Relaxed structures: Pnma Ir3Si4(100) on Fm-3m Cu(110)

3 cells of Ir3Si4(100) on 7 of Cu(110), with [010] along [001]; the film is strained by +1.7% and −3.3% in the plane and +0.7% along its normal. The learned potential PET-MAD placed the film on the substrate, for up to three pairs of terminations. DFT then relaxed up to 6 Å on each side of the interface, with the rest of the substrate held and the rest of the film rigid, and the same atoms of each slab alone.

The interface (70 Cu, 36 Ir and 48 Si atoms), relaxed in r2SCAN+rVV10:
154
Lattice="0 3.5694 0 -17.6675 0 0 0 0 44.8" pbc="T T F"
Cu -16.402 1.783 7.246
Cu -13.878 1.783 7.246
Cu -11.354 1.783 7.246
Cu -8.83 1.783 7.246
Cu -6.306 1.783 7.246
Cu -3.782 1.783 7.246
Cu -1.258 1.783 7.246
Cu -17.663 3.568 8.381
Cu -15.14 3.568 8.381
Cu -12.616 3.568 8.381
Cu -10.092 3.568 8.381
Cu -7.568 3.568 8.381
Cu -5.044 3.568 8.381
Cu -2.52 3.568 8.381
Cu -16.401 1.785 9.678
Cu -13.877 1.785 9.678
Cu -11.353 1.785 9.678
Cu -8.829 1.785 9.678
Cu -6.305 1.785 9.678
Cu -3.781 1.785 9.678
Cu -1.257 1.785 9.678
Cu -15.142 0 10.914
Cu -12.618 0 10.914
Cu -10.094 0 10.914
Cu -7.57 0 10.914
Cu -5.046 0 10.914
Cu -2.523 0 10.914
Cu 0.001 0 10.914
Cu -16.406 1.785 12.152
Cu -13.882 1.785 12.152
Cu -11.358 1.785 12.152
Cu -8.834 1.785 12.152
Cu -6.31 1.785 12.152
Cu -3.786 1.785 12.152
Cu -1.262 1.785 12.152
Cu -17.652 0 13.435
Cu -15.129 0 13.436
Cu -12.623 0 13.441
Cu -10.113 0 13.433
Cu -7.594 0 13.398
Cu -5.063 0 13.378
Cu -2.507 0 13.367
Cu -6.342 1.784 14.637
Cu -3.788 1.784 14.574
Cu -16.397 1.784 14.702
Cu -13.876 1.784 14.716
Cu -11.378 1.784 14.715
Cu -8.856 1.784 14.673
Cu -1.234 1.784 14.662
Cu -5.055 3.569 15.818
Cu -2.514 3.569 15.792
Cu -7.58 3.569 15.903
Cu -15.152 3.569 15.966
Cu -12.637 3.569 16.017
Cu -10.103 3.569 15.962
Cu -0.003 3.568 15.994
Cu -3.777 1.784 16.997
Cu -6.25 1.784 17.134
Cu -16.485 1.783 17.221
Cu -8.81 1.784 17.195
Cu -1.255 1.784 17.188
Cu -13.955 1.784 17.287
Cu -11.356 1.784 17.257
Cu -2.601 3.569 18.142
Cu -4.914 3.568 18.314
Cu -7.442 0.001 18.357
Cu -15.38 3.568 18.5
Cu -12.706 0 18.569
Cu -9.968 3.567 18.557
Cu -0.389 3.566 18.885
Si -5.587 1.782 19.518
Si -16.707 1.781 19.568
Si -11.16 1.782 19.594
Si -14.123 3.565 20.439
Si -8.346 3.565 20.439
Si -2.412 3.565 20.377
Ir -1.045 1.78 21.128
Ir -4.665 3.565 21.125
Ir -16.41 3.565 21.169
Ir -10.567 3.565 21.225
Ir -12.851 1.78 21.252
Ir -7.029 1.78 21.3
Si -3.357 1.78 22.057
Si -15.107 1.78 22.164
Si -9.269 1.78 22.181
Si -12.269 3.565 22.94
Si -6.359 3.565 22.909
Si -0.496 3.565 22.856
Ir -1.8 1.78 23.946
Ir -13.58 1.78 24.024
Ir -7.69 1.78 24.042
Ir -15.903 3.564 24.022
Ir -10.013 3.564 24.047
Ir -4.111 3.564 24.006
Si -17.23 1.78 24.573
Si -11.327 1.78 24.603
Si -5.428 1.78 24.582
Si -14.055 3.565 25.608
Si -8.166 3.565 25.608
Si -2.277 3.565 25.608
Si -16.674 3.565 26.374
Si -10.785 3.565 26.374
Si -4.895 3.565 26.374
Ir -12.434 1.78 26.726
Ir -6.545 1.78 26.726
Ir -0.656 1.78 26.726
Ir -14.749 3.568 27.915
Ir -8.86 3.568 27.915
Ir -2.97 3.568 27.915
Si -16.401 1.785 28.271
Si -10.512 1.785 28.271
Si -4.623 1.785 28.271
Si -13.133 1.795 29.035
Si -7.244 1.795 29.035
Si -1.355 1.795 29.035
Si -15.864 0.022 30.04
Si -9.974 0.022 30.04
Si -4.085 0.022 30.04
Ir -17.193 1.811 30.616
Ir -11.303 1.811 30.616
Ir -5.414 1.811 30.616
Ir -13.618 0.002 30.669
Ir -7.729 0.002 30.669
Ir -1.84 0.002 30.669
Si -14.925 1.795 31.708
Si -9.036 1.795 31.708
Si -3.147 1.795 31.708
Si -11.982 0.005 32.427
Si -6.092 0.005 32.427
Si -0.203 0.005 32.427
Ir -16.563 1.792 33.448
Ir -10.674 1.792 33.448
Ir -4.785 1.792 33.448
Ir -14.26 0.004 33.498
Ir -8.371 0.004 33.498
Ir -2.482 0.004 33.498
Si -12.921 1.79 34.099
Si -7.032 1.79 34.099
Si -1.142 1.79 34.099
Si -16.128 0.008 35.112
Si -10.239 0.008 35.112
Si -4.349 0.008 35.112
Si -13.459 0.005 35.862
Si -7.57 0.005 35.862
Si -1.681 0.005 35.862
Ir -11.912 1.79 36.207
Ir -6.023 1.79 36.207
Ir -0.134 1.79 36.207
Ir -15.309 0.011 37.268
Ir -9.42 0.011 37.268
Ir -3.53 0.011 37.268
Si -13.862 1.796 37.657
Si -7.973 1.796 37.657
Si -2.084 1.796 37.657

The strained slab of Pnma Ir3Si4(100) alone (36 Ir and 48 Si atoms), relaxed in r2SCAN+rVV10:
84
Lattice="0 3.5694 0 -17.6675 0 0 0 0 32" pbc="T T F"
Si -17.006 1.777 6.993
Si -11.117 1.777 6.993
Si -5.228 1.777 6.992
Si -14.222 3.562 7.863
Si -8.333 3.562 7.863
Si -2.443 3.562 7.863
Ir -16.486 3.561 8.522
Ir -10.597 3.562 8.522
Ir -4.707 3.561 8.522
Ir -12.928 1.777 8.56
Ir -7.038 1.777 8.56
Ir -1.149 1.777 8.56
Si -15.184 1.777 9.537
Si -9.294 1.777 9.537
Si -3.405 1.777 9.537
Si -12.295 3.562 10.272
Si -6.406 3.562 10.272
Si -0.517 3.562 10.272
Ir -13.604 1.777 11.36
Ir -7.715 1.777 11.36
Ir -1.825 1.777 11.36
Ir -15.921 3.561 11.399
Ir -10.032 3.561 11.399
Ir -4.143 3.561 11.399
Si -17.245 1.777 11.956
Si -11.356 1.777 11.956
Si -5.467 1.777 11.956
Si -14.077 3.562 12.977
Si -8.188 3.562 12.977
Si -2.299 3.562 12.977
Si -16.696 3.562 13.743
Si -10.807 3.562 13.743
Si -4.918 3.562 13.743
Ir -12.457 1.777 14.095
Ir -6.567 1.777 14.095
Ir -0.678 1.777 14.095
Ir -14.771 3.565 15.284
Ir -8.882 3.565 15.284
Ir -2.993 3.565 15.284
Si -16.424 1.782 15.64
Si -10.534 1.782 15.64
Si -4.645 1.782 15.64
Si -13.155 1.792 16.404
Si -7.266 1.792 16.404
Si -1.377 1.792 16.404
Si -15.886 0.019 17.409
Si -9.997 0.019 17.409
Si -4.107 0.019 17.409
Ir -17.215 1.808 17.985
Ir -11.326 1.808 17.985
Ir -5.437 1.808 17.985
Ir -13.641 3.568 18.038
Ir -7.752 3.568 18.038
Ir -1.862 3.568 18.038
Si -14.948 1.792 19.077
Si -9.058 1.792 19.077
Si -3.169 1.792 19.077
Si -12.004 0.002 19.796
Si -6.115 0.002 19.796
Si -0.226 0.002 19.796
Ir -16.586 1.788 20.817
Ir -10.697 1.788 20.817
Ir -4.807 1.788 20.817
Ir -14.282 0.001 20.867
Ir -8.393 0.001 20.867
Ir -2.504 0.001 20.867
Si -12.943 1.787 21.468
Si -7.054 1.787 21.468
Si -1.165 1.787 21.468
Si -16.15 0.005 22.481
Si -10.261 0.005 22.481
Si -4.372 0.005 22.481
Si -13.481 0.002 23.231
Si -7.592 0.002 23.231
Si -1.703 0.002 23.231
Ir -11.934 1.787 23.576
Ir -6.045 1.787 23.576
Ir -0.156 1.787 23.576
Ir -15.331 0.008 24.637
Ir -9.442 0.008 24.637
Ir -3.553 0.008 24.637
Si -13.884 1.793 25.026
Si -7.995 1.793 25.026
Si -2.106 1.793 25.026

The interface (70 Cu, 36 Ir and 48 Si atoms), relaxed in r2SCAN+rVV10:
154
Lattice="0 3.5694 0 -17.6675 0 0 0 0 44.8" pbc="T T F"
Cu -16.402 1.783 7.231
Cu -13.878 1.783 7.231
Cu -11.354 1.783 7.231
Cu -8.83 1.783 7.231
Cu -6.306 1.783 7.231
Cu -3.782 1.783 7.231
Cu -1.258 1.783 7.231
Cu -17.663 3.568 8.366
Cu -15.14 3.568 8.366
Cu -12.616 3.568 8.366
Cu -10.092 3.568 8.366
Cu -7.568 3.568 8.366
Cu -5.044 3.568 8.366
Cu -2.52 3.568 8.366
Cu -16.401 1.785 9.663
Cu -13.877 1.785 9.663
Cu -11.353 1.785 9.663
Cu -8.829 1.785 9.663
Cu -6.305 1.785 9.663
Cu -3.781 1.785 9.663
Cu -1.257 1.785 9.663
Cu -15.142 0 10.898
Cu -12.618 0 10.898
Cu -10.094 0 10.898
Cu -7.57 0 10.898
Cu -5.046 0 10.898
Cu -2.523 0 10.898
Cu 0.001 0 10.898
Cu -16.406 1.785 12.137
Cu -13.882 1.785 12.137
Cu -11.358 1.785 12.137
Cu -8.834 1.785 12.137
Cu -6.31 1.785 12.137
Cu -3.786 1.785 12.137
Cu -1.262 1.785 12.137
Cu -15.149 0 13.398
Cu -12.616 0 13.379
Cu -7.58 0 13.38
Cu -5.055 0 13.403
Cu -2.531 0 13.391
Cu -0.002 0 13.395
Cu -10.099 3.569 13.425
Cu -13.896 1.784 14.623
Cu -6.311 1.784 14.634
Cu -1.27 1.784 14.63
Cu -16.413 1.784 14.655
Cu -11.353 1.784 14.664
Cu -8.856 1.784 14.674
Cu -3.794 1.784 14.66
Cu -12.628 3.569 15.826
Cu -7.589 3.569 15.83
Cu -15.164 3.568 15.911
Cu -5.047 3.568 15.932
Cu -2.54 3.569 15.883
Cu -0.014 3.569 15.892
Cu -10.088 3.568 15.991
Cu -13.935 1.784 17.123
Cu -6.278 1.783 17.122
Cu -1.313 1.784 17.133
Cu -16.424 1.784 17.183
Cu -11.329 1.783 17.174
Cu -3.821 1.784 17.209
Cu -8.874 1.783 17.294
Cu -12.621 3.568 18.191
Cu -7.472 3.568 18.19
Cu -0.024 3.568 18.347
Cu -2.62 3.568 18.411
Cu -15.228 3.568 18.478
Cu -5.017 3.568 18.514
Cu -10.2 3.568 18.631
Si -13.51 1.783 19.505
Si -7.72 1.783 19.588
Si -1.492 1.783 19.55
Ir -3.96 1.783 20.448
Ir -15.812 1.783 20.474
Ir -9.946 1.783 20.599
Ir -6.38 3.568 20.628
Ir -12.219 3.568 20.678
Ir -0.377 3.568 20.786
Si -14.512 3.568 21.063
Si -8.645 3.567 21.142
Si -2.683 3.568 21.059
Si -5.828 1.783 22.117
Si -17.634 1.783 22.241
Si -11.801 1.783 22.203
Si -15.084 1.783 22.89
Si -9.186 1.783 22.934
Si -3.293 1.783 22.866
Ir -13.494 3.568 23.309
Ir -7.582 3.568 23.329
Ir -1.711 3.568 23.332
Ir -16.995 1.783 24.508
Ir -11.114 1.783 24.5
Ir -5.207 1.783 24.459
Si -15.348 3.565 24.843
Si -9.461 3.565 24.842
Si -3.578 3.565 24.829
Si -12.741 0.005 25.609
Si -6.852 0.005 25.609
Si -0.962 0.005 25.609
Si -15.897 1.774 26.614
Si -10.007 1.774 26.614
Si -4.118 1.774 26.614
Ir -12.25 1.801 27.244
Ir -6.361 1.801 27.244
Ir -0.472 1.801 27.244
Ir -14.566 3.554 27.191
Ir -8.677 3.554 27.191
Ir -2.788 3.554 27.191
Si -16.836 0.005 28.285
Si -10.947 0.005 28.285
Si -5.057 0.005 28.285
Si -13.892 1.792 29
Si -8.002 1.792 29
Si -2.113 1.792 29
Ir -15.2 0.025 30.043
Ir -9.311 0.025 30.043
Ir -3.422 0.025 30.043
Ir -17.513 1.772 30.093
Ir -11.624 1.772 30.093
Ir -5.734 1.772 30.093
Si -12.953 3.56 30.67
Si -7.064 3.56 30.67
Si -1.175 3.56 30.67
Si -15.69 1.795 31.676
Si -9.8 1.795 31.676
Si -3.911 1.795 31.676
Si -12.419 1.795 32.442
Si -6.53 1.795 32.442
Si -0.641 1.795 32.442
Ir -14.07 0.012 32.791
Ir -8.181 0.012 32.791
Ir -2.292 0.012 32.791
Ir -16.436 1.799 33.963
Ir -10.546 1.799 33.963
Ir -4.657 1.799 33.963
Si -12.161 0.013 34.377
Si -6.272 0.013 34.377
Si -0.382 0.013 34.377
Si -14.792 0.015 35.087
Si -8.903 0.015 35.087
Si -3.014 0.015 35.087
Si -17.508 1.795 36.199
Si -11.619 1.795 36.199
Si -5.729 1.795 36.199
Ir -12.93 0.011 36.65
Ir -7.041 0.011 36.65
Ir -1.152 0.011 36.65
Ir -15.218 1.797 36.636
Ir -9.329 1.797 36.636
Ir -3.44 1.797 36.636
Si -16.472 0.012 37.638
Si -10.583 0.012 37.638
Si -4.694 0.012 37.638

The strained slab of Pnma Ir3Si4(100) alone (36 Ir and 48 Si atoms), relaxed in r2SCAN+rVV10:
84
Lattice="0 3.5694 0 -17.6675 0 0 0 0 32" pbc="T T F"
Si -13.483 1.777 6.989
Si -7.594 1.777 6.989
Si -1.705 1.777 6.989
Ir -15.843 1.777 8.017
Ir -9.954 1.777 8.017
Ir -4.064 1.777 8.017
Ir -12.25 3.561 8.009
Ir -6.361 3.561 8.009
Ir -0.472 3.561 8.009
Si -14.528 3.561 8.411
Si -8.639 3.561 8.411
Si -2.75 3.561 8.411
Si -11.829 1.777 9.56
Si -5.94 1.777 9.56
Si -0.05 1.777 9.56
Si -15.068 1.776 10.276
Si -9.179 1.776 10.276
Si -3.289 1.776 10.276
Ir -13.457 3.561 10.673
Ir -7.568 3.561 10.673
Ir -1.679 3.561 10.673
Ir -16.981 1.776 11.844
Ir -11.091 1.776 11.844
Ir -5.202 1.776 11.844
Si -15.347 3.558 12.19
Si -9.458 3.558 12.19
Si -3.569 3.558 12.19
Si -12.734 3.567 12.965
Si -6.845 3.567 12.965
Si -0.956 3.567 12.965
Si -15.89 1.768 13.97
Si -10.001 1.768 13.97
Si -4.112 1.768 13.97
Ir -14.56 3.547 14.546
Ir -8.671 3.547 14.546
Ir -2.781 3.547 14.546
Ir -12.244 1.795 14.6
Ir -6.355 1.795 14.6
Ir -0.465 1.795 14.6
Si -16.829 3.568 15.64
Si -10.94 3.568 15.64
Si -5.051 3.568 15.64
Si -13.885 1.785 16.355
Si -7.996 1.785 16.355
Si -2.107 1.785 16.355
Ir -15.194 0.018 17.399
Ir -9.305 0.018 17.399
Ir -3.415 0.018 17.399
Ir -17.506 1.766 17.449
Ir -11.617 1.766 17.449
Ir -5.728 1.766 17.449
Si -12.947 3.553 18.026
Si -7.058 3.553 18.026
Si -1.169 3.553 18.026
Si -15.683 1.789 19.031
Si -9.794 1.789 19.031
Si -3.905 1.789 19.031
Si -12.413 1.788 19.798
Si -6.524 1.788 19.798
Si -0.634 1.788 19.798
Ir -14.064 0.006 20.146
Ir -8.175 0.006 20.146
Ir -2.286 0.006 20.146
Ir -16.429 1.793 21.318
Ir -10.54 1.793 21.318
Ir -4.651 1.793 21.318
Si -12.154 0.006 21.733
Si -6.265 0.006 21.733
Si -0.376 0.006 21.733
Si -14.786 0.008 22.443
Si -8.896 0.008 22.443
Si -3.007 0.008 22.443
Si -17.501 1.789 23.554
Si -11.612 1.789 23.554
Si -5.723 1.789 23.554
Ir -12.924 0.004 24.005
Ir -7.034 0.004 24.005
Ir -1.145 0.004 24.005
Ir -15.212 1.79 23.991
Ir -9.323 1.79 23.991
Ir -3.433 1.79 23.991
Si -16.466 0.005 24.994
Si -10.577 0.005 24.994
Si -4.688 0.005 24.994

The interface (70 Cu, 36 Ir and 48 Si atoms), relaxed in r2SCAN+rVV10:
154
Lattice="0 3.5694 0 -17.6675 0 0 0 0 44.8" pbc="T T F"
Cu -16.402 1.783 7.06
Cu -13.878 1.783 7.06
Cu -11.354 1.783 7.06
Cu -8.83 1.783 7.06
Cu -6.306 1.783 7.06
Cu -3.782 1.783 7.06
Cu -1.258 1.783 7.06
Cu -17.663 3.568 8.195
Cu -15.14 3.568 8.195
Cu -12.616 3.568 8.195
Cu -10.092 3.568 8.195
Cu -7.568 3.568 8.195
Cu -5.044 3.568 8.195
Cu -2.52 3.568 8.195
Cu -16.401 1.785 9.493
Cu -13.877 1.785 9.493
Cu -11.353 1.785 9.493
Cu -8.829 1.785 9.493
Cu -6.305 1.785 9.493
Cu -3.781 1.785 9.493
Cu -1.257 1.785 9.493
Cu -15.142 0 10.728
Cu -12.618 0 10.728
Cu -10.094 0 10.728
Cu -7.57 0 10.728
Cu -5.046 0 10.728
Cu -2.523 0 10.728
Cu 0.001 0 10.728
Cu -16.406 1.785 11.966
Cu -13.882 1.785 11.966
Cu -11.358 1.785 11.966
Cu -8.834 1.785 11.966
Cu -6.31 1.785 11.966
Cu -3.786 1.785 11.966
Cu -1.262 1.785 11.966
Cu -17.652 0 13.224
Cu -12.63 0 13.23
Cu -10.114 0 13.248
Cu -7.583 0 13.163
Cu -5.043 0 13.229
Cu -2.521 0 13.206
Cu -15.14 0 13.268
Cu -6.311 1.784 14.44
Cu -16.385 1.784 14.521
Cu -13.898 1.784 14.536
Cu -11.361 1.784 14.512
Cu -8.866 1.784 14.451
Cu -3.789 1.784 14.461
Cu -1.254 1.784 14.457
Cu -7.587 0 15.559
Cu -12.632 3.569 15.701
Cu -5.06 3.569 15.744
Cu -2.539 3.569 15.68
Cu -0.002 3.569 15.702
Cu -10.082 3.569 15.82
Cu -15.134 3.569 15.881
Cu -6.237 1.784 16.939
Cu -11.231 1.784 17.047
Cu -8.804 1.784 16.991
Cu -3.869 1.784 16.968
Cu -1.334 1.784 16.973
Cu -16.449 1.784 17.066
Cu -13.883 1.784 17.17
Cu -7.442 0 17.855
Cu -12.387 3.569 18.042
Cu -2.75 3.569 18.069
Cu -0.123 3.569 18.119
Cu -15.402 3.569 18.452
Cu -5.07 3.568 18.508
Cu -9.967 3.568 18.566
Si -13.578 3.568 19.869
Si -7.874 3.567 19.937
Si -1.546 3.568 19.906
Ir -12.065 1.783 20.066
Ir -6.354 1.782 20.059
Ir -0.102 1.783 20.131
Ir -3.625 3.568 21.078
Ir -15.501 3.568 21.222
Ir -9.767 3.567 21.295
Si -2.097 1.783 21.543
Si -13.929 1.783 21.586
Si -8.152 1.782 21.63
Si -5.487 1.782 22.229
Si -11.364 1.782 22.302
Si -17.182 1.783 22.352
Si -14.535 3.567 23.332
Si -2.781 3.568 23.265
Si -8.665 3.567 23.361
Ir -13.207 1.783 23.937
Ir -7.325 1.782 23.931
Ir -1.447 1.783 23.91
Ir -5.015 3.568 23.928
Ir -16.785 3.568 23.988
Ir -10.901 3.567 24.006
Si -15.475 1.783 25
Si -9.602 1.783 25.009
Si -3.708 1.784 24.965
Si -12.548 0.001 25.727
Si -6.659 0.001 25.727
Si -0.77 0.001 25.727
Ir -13.857 1.803 26.771
Ir -7.967 1.803 26.771
Ir -2.078 1.803 26.771
Ir -16.169 3.551 26.821
Ir -10.28 3.551 26.821
Ir -4.391 3.551 26.821
Si -17.499 1.769 27.398
Si -11.61 1.769 27.398
Si -5.721 1.769 27.398
Si -14.346 0.005 28.403
Si -8.457 0.005 28.403
Si -2.568 0.005 28.403
Si -16.965 0.004 29.17
Si -11.075 0.004 29.17
Si -5.186 0.004 29.17
Ir -12.725 1.789 29.522
Ir -6.836 1.789 29.522
Ir -0.947 1.789 29.522
Ir -15.04 0.008 30.71
Ir -9.15 0.008 30.71
Ir -3.261 0.008 30.71
Si -16.692 1.794 31.066
Si -10.803 1.794 31.066
Si -4.914 1.794 31.066
Si -13.424 1.804 31.831
Si -7.535 1.804 31.831
Si -1.646 1.804 31.831
Si -16.155 0.014 32.847
Si -10.266 0.014 32.847
Si -4.377 0.014 32.847
Ir -13.901 0.018 33.424
Ir -8.012 0.018 33.424
Ir -2.122 0.018 33.424
Ir -17.481 1.8 33.408
Ir -11.592 1.8 33.408
Ir -5.703 1.8 33.408
Si -15.212 1.8 34.517
Si -9.323 1.8 34.517
Si -3.433 1.8 34.517
Si -12.331 0.013 35.263
Si -6.442 0.013 35.263
Si -0.553 0.013 35.263
Ir -14.607 0.01 36.24
Ir -8.718 0.01 36.24
Ir -2.829 0.01 36.24
Ir -16.915 1.797 36.268
Ir -11.025 1.797 36.268
Ir -5.136 1.797 36.268
Si -13.292 1.797 36.924
Si -7.402 1.797 36.924
Si -1.513 1.797 36.924
Si -16.356 0.013 37.829
Si -10.467 0.013 37.829
Si -4.578 0.013 37.829

The strained slab of Pnma Ir3Si4(100) alone (36 Ir and 48 Si atoms), relaxed in r2SCAN+rVV10:
84
Lattice="0 3.5694 0 -17.6675 0 0 0 0 32" pbc="T T F"
Si -13.593 3.562 6.939
Si -7.704 3.562 6.939
Si -1.815 3.562 6.939
Ir -12.153 1.777 7.334
Ir -6.264 1.777 7.334
Ir -0.375 1.777 7.334
Ir -15.522 3.562 8.428
Ir -9.633 3.562 8.428
Ir -3.744 3.562 8.428
Si -13.978 1.777 8.75
Si -8.088 1.777 8.75
Si -2.199 1.777 8.75
Si -17.198 1.776 9.486
Si -11.309 1.776 9.486
Si -5.42 1.776 9.486
Si -14.522 3.561 10.507
Si -8.633 3.561 10.507
Si -2.743 3.561 10.507
Ir -13.194 1.776 11.111
Ir -7.304 1.776 11.111
Ir -1.415 1.776 11.111
Ir -16.767 3.561 11.182
Ir -10.877 3.561 11.182
Ir -4.988 3.561 11.182
Si -15.461 1.777 12.177
Si -9.572 1.777 12.177
Si -3.683 1.777 12.177
Si -12.534 3.562 12.923
Si -6.645 3.562 12.923
Si -0.756 3.562 12.923
Ir -13.843 1.795 13.966
Ir -7.954 1.795 13.966
Ir -2.064 1.795 13.966
Ir -16.155 3.543 14.017
Ir -10.266 3.543 14.017
Ir -4.377 3.543 14.017
Si -17.485 1.761 14.594
Si -11.596 1.761 14.594
Si -5.707 1.761 14.594
Si -14.332 3.566 15.599
Si -8.443 3.566 15.599
Si -2.554 3.566 15.599
Si -16.951 3.566 16.366
Si -11.062 3.566 16.366
Si -5.173 3.566 16.366
Ir -12.711 1.781 16.718
Ir -6.822 1.781 16.718
Ir -0.933 1.781 16.718
Ir -15.026 0 17.906
Ir -9.137 0 17.906
Ir -3.248 0 17.906
Si -16.678 1.786 18.262
Si -10.789 1.786 18.262
Si -4.9 1.786 18.262
Si -13.41 1.796 19.026
Si -7.521 1.796 19.026
Si -1.632 1.796 19.026
Si -16.141 0.006 20.043
Si -10.252 0.006 20.043
Si -4.363 0.006 20.043
Ir -13.887 0.01 20.619
Ir -7.998 0.01 20.619
Ir -2.109 0.01 20.619
Ir -17.468 1.792 20.604
Ir -11.578 1.792 20.604
Ir -5.689 1.792 20.604
Si -15.198 1.792 21.713
Si -9.309 1.792 21.713
Si -3.42 1.792 21.713
Si -12.317 0.005 22.459
Si -6.428 0.005 22.459
Si -0.539 0.005 22.459
Ir -14.594 0.002 23.436
Ir -8.705 0.002 23.436
Ir -2.815 0.002 23.436
Ir -16.901 1.789 23.463
Ir -11.012 1.789 23.463
Ir -5.122 1.789 23.463
Si -13.278 1.789 24.12
Si -7.389 1.789 24.12
Si -1.5 1.789 24.12
Si -16.342 0.006 25.025
Si -10.453 0.006 25.025
Si -4.564 0.006 25.025
